Relaxed structures: SrPt3P

In SrPt3P, every Sr atom was replaced by Ca, Ba or La. Each began in the structure of SrPt3P, and the atoms and the lattice relaxed within its symmetry.

SrPt3P (P4mm), relaxed in LDA (VASP):
{"group": "P4mm", "cell": {"a": 4.05, "c": 5.378}, "sites": [["P", "1b", 0.5, 0.5, 0.7302], ["Pt", "1b", 0.5, 0.5, 0.1466], ["Pt", "2c", 0, 0.5, 0.5035], ["Sr", "1a", 0, 0, 0.9999]]}

SrPt3P (P4mm), relaxed in r2SCAN (our DFT code):
{"group": "P4mm", "cell": {"a": 4.139, "c": 5.364}, "sites": [["P", "1b", 0.5, 0.5, 0.7242], ["Pt", "1b", 0.5, 0.5, 0.143], ["Pt", "2c", 0, 0.5, 0.507], ["Sr", "1a", 0, 0, 0.0026]]}

SrPt3P (P4mm), relaxed in OFR2 (VASP):
{"group": "P4mm", "cell": {"a": 4.099, "c": 5.388}, "sites": [["P", "1b", 0.5, 0.5, 0.7285], ["Pt", "1b", 0.5, 0.5, 0.1461], ["Pt", "2c", 0, 0.5, 0.5047], ["Sr", "1a", 0, 0, 0.9996]]}

SrPt3P (P4mm), relaxed in HSE06 (our DFT code):
{"group": "P4mm", "cell": {"a": 4.141, "c": 5.337}, "sites": [["P", "1b", 0.5, 0.5, 0.7214], ["Pt", "1b", 0.5, 0.5, 0.1419], ["Pt", "2c", 0, 0.5, 0.5078], ["Sr", "1a", 0, 0, 0.005]]}

SrPt3P (P4mm), relaxed in vdW-DF2 (SIESTA):
{"group": "P4mm", "cell": {"a": 4.352, "c": 5.489}, "sites": [["P", "1b", 0.5, 0.5, 0.7188], ["Pt", "1b", 0.5, 0.5, 0.1397], ["Pt", "2c", 0, 0.5, 0.5098], ["Sr", "1a", 0, 0, 0.0057]]}

CaPt3P (P4mm), relaxed in LDA (VASP):
{"group": "P4mm", "cell": {"a": 3.954, "c": 5.398}, "sites": [["Ca", "1a", 0, 0, 0.9999], ["P", "1b", 0.5, 0.5, 0.736], ["Pt", "1b", 0.5, 0.5, 0.1434], ["Pt", "2c", 0, 0.5, 0.5022]]}

CaPt3P (P4mm), relaxed in r2SCAN (our DFT code):
{"group": "P4mm", "cell": {"a": 4.013, "c": 5.426}, "sites": [["Ca", "1a", 0, 0, 0.0003], ["P", "1b", 0.5, 0.5, 0.7333], ["Pt", "1b", 0.5, 0.5, 0.1403], ["Pt", "2c", 0, 0.5, 0.5049]]}

CaPt3P (P4mm), relaxed in OFR2 (VASP):
{"group": "P4mm", "cell": {"a": 3.989, "c": 5.424}, "sites": [["Ca", "1a", 0, 0, 0.9989], ["P", "1b", 0.5, 0.5, 0.7356], ["Pt", "1b", 0.5, 0.5, 0.143], ["Pt", "2c", 0, 0.5, 0.5032]]}

CaPt3P (P4mm), relaxed in HSE06 (our DFT code):
{"group": "P4mm", "cell": {"a": 4.01, "c": 5.415}, "sites": [["Ca", "1a", 0, 0, 0.0029], ["P", "1b", 0.5, 0.5, 0.731], ["Pt", "1b", 0.5, 0.5, 0.1382], ["Pt", "2c", 0, 0.5, 0.5058]]}

CaPt3P (P4mm), relaxed in vdW-DF2 (SIESTA):
{"group": "P4mm", "cell": {"a": 4.192, "c": 5.597}, "sites": [["Ca", "1a", 0, 0, 0.0068], ["P", "1b", 0.5, 0.5, 0.7291], ["Pt", "1b", 0.5, 0.5, 0.1356], ["Pt", "2c", 0, 0.5, 0.5061]]}

BaPt3P (P4mm), relaxed in LDA (VASP):
{"group": "P4mm", "cell": {"a": 4.144, "c": 5.398}, "sites": [["Ba", "1a", 0, 0, 0.0068], ["P", "1b", 0.5, 0.5, 0.7193], ["Pt", "1b", 0.5, 0.5, 0.1476], ["Pt", "2c", 0, 0.5, 0.505]]}

BaPt3P (P4mm), relaxed in r2SCAN (our DFT code):
{"group": "P4mm", "cell": {"a": 4.297, "c": 5.291}, "sites": [["Ba", "1a", 0, 0, 0.0108], ["P", "1b", 0.5, 0.5, 0.7075], ["Pt", "1b", 0.5, 0.5, 0.145], ["Pt", "2c", 0, 0.5, 0.5103]]}

BaPt3P (P4mm), relaxed in OFR2 (VASP):
{"group": "P4mm", "cell": {"a": 4.205, "c": 5.389}, "sites": [["Ba", "1a", 0, 0, 0.0071], ["P", "1b", 0.5, 0.5, 0.7164], ["Pt", "1b", 0.5, 0.5, 0.1469], ["Pt", "2c", 0, 0.5, 0.5067]]}

BaPt3P (P4mm), relaxed in HSE06 (our DFT code) (doubtful: it relaxed to a cell whose proportions differ from the given one's by over 8%):
{"group": "P4mm", "cell": {"a": 4.376, "c": 5.111}, "sites": [["Ba", "1a", 0, 0, 0.0148], ["P", "1b", 0.5, 0.5, 0.6961], ["Pt", "1b", 0.5, 0.5, 0.1468], ["Pt", "2c", 0, 0.5, 0.5131]]}

BaPt3P (P4mm), relaxed in vdW-DF2 (SIESTA) (doubtful: it relaxed to a cell whose proportions differ from the given one's by over 8%):
{"group": "P4mm", "cell": {"a": 4.551, "c": 5.365}, "sites": [["Ba", "1a", 0, 0, 0.0105], ["P", "1b", 0.5, 0.5, 0.7008], ["Pt", "1b", 0.5, 0.5, 0.1435], ["Pt", "2c", 0, 0.5, 0.5145]]}

LaPt3P (P4mm), relaxed in LDA (VASP):
{"group": "P4mm", "cell": {"a": 4.026, "c": 5.45}, "sites": [["La", "1a", 0, 0, 0.9928], ["P", "1b", 0.5, 0.5, 0.7334], ["Pt", "1b", 0.5, 0.5, 0.1505], ["Pt", "2c", 0, 0.5, 0.5035]]}

LaPt3P (P4mm), relaxed in r2SCAN (our DFT code):
{"group": "P4mm", "cell": {"a": 4.094, "c": 5.478}, "sites": [["La", "1a", 0, 0, 0.9951], ["P", "1b", 0.5, 0.5, 0.7298], ["Pt", "1b", 0.5, 0.5, 0.1476], ["Pt", "2c", 0, 0.5, 0.5056]]}

LaPt3P (P4mm), relaxed in OFR2 (VASP):
{"group": "P4mm", "cell": {"a": 4.06, "c": 5.476}, "sites": [["La", "1a", 0, 0, 0.9933], ["P", "1b", 0.5, 0.5, 0.7327], ["Pt", "1b", 0.5, 0.5, 0.1497], ["Pt", "2c", 0, 0.5, 0.5041]]}

LaPt3P (P4mm), relaxed in HSE06 (our DFT code):
{"group": "P4mm", "cell": {"a": 4.069, "c": 5.493}, "sites": [["La", "1a", 0, 0, 0.9924], ["P", "1b", 0.5, 0.5, 0.7301], ["Pt", "1b", 0.5, 0.5, 0.148], ["Pt", "2c", 0, 0.5, 0.5067]]}

LaPt3P (P4mm), relaxed in vdW-DF2 (SIESTA):
{"group": "P4mm", "cell": {"a": 4.311, "c": 5.56}, "sites": [["La", "1a", 0, 0, 0.0077], ["P", "1b", 0.5, 0.5, 0.7223], ["Pt", "1b", 0.5, 0.5, 0.1432], ["Pt", "2c", 0, 0.5, 0.5053]]}

BaPt3P (P4mm), held on the lattice of SrPt3P, relaxed in PBEsol (our DFT code):
{"group": "P4mm", "cell": {"a": 4.079, "c": 5.386}, "sites": [["Ba", "1a", 0, 0, 0.0039], ["P", "1b", 0.5, 0.5, 0.7229], ["Pt", "1b", 0.5, 0.5, 0.148], ["Pt", "2c", 0, 0.5, 0.5045]]}

BaPt3P (P4mm), held on the lattice of SrPt3P, relaxed in LDA (VASP):
{"group": "P4mm", "cell": {"a": 4.05, "c": 5.379}, "sites": [["Ba", "1a", 0, 0, 0.004], ["P", "1b", 0.5, 0.5, 0.724], ["Pt", "1b", 0.5, 0.5, 0.1485], ["Pt", "2c", 0, 0.5, 0.5036]]}

BaPt3P (P4mm), held on the lattice of SrPt3P, relaxed in r2SCAN (our DFT code):
{"group": "P4mm", "cell": {"a": 4.139, "c": 5.362}, "sites": [["Ba", "1a", 0, 0, 0.0061], ["P", "1b", 0.5, 0.5, 0.718], ["Pt", "1b", 0.5, 0.5, 0.1459], ["Pt", "2c", 0, 0.5, 0.5069]]}

BaPt3P (P4mm), held on the lattice of SrPt3P, relaxed in OFR2 (VASP):
{"group": "P4mm", "cell": {"a": 4.099, "c": 5.389}, "sites": [["Ba", "1a", 0, 0, 0.0039], ["P", "1b", 0.5, 0.5, 0.7222], ["Pt", "1b", 0.5, 0.5, 0.148], ["Pt", "2c", 0, 0.5, 0.5048]]}

BaPt3P (P4mm), held on the lattice of SrPt3P, relaxed in HSE06 (our DFT code):
{"group": "P4mm", "cell": {"a": 4.14, "c": 5.337}, "sites": [["Ba", "1a", 0, 0, 0.0082], ["P", "1b", 0.5, 0.5, 0.7159], ["Pt", "1b", 0.5, 0.5, 0.145], ["Pt", "2c", 0, 0.5, 0.5074]]}

BaPt3P (P4mm), held on the lattice of SrPt3P, relaxed in vdW-DF2 (SIESTA):
{"group": "P4mm", "cell": {"a": 4.352, "c": 5.489}, "sites": [["Ba", "1a", 0, 0, 0.0046], ["P", "1b", 0.5, 0.5, 0.7144], ["Pt", "1b", 0.5, 0.5, 0.1444], ["Pt", "2c", 0, 0.5, 0.5102]]}
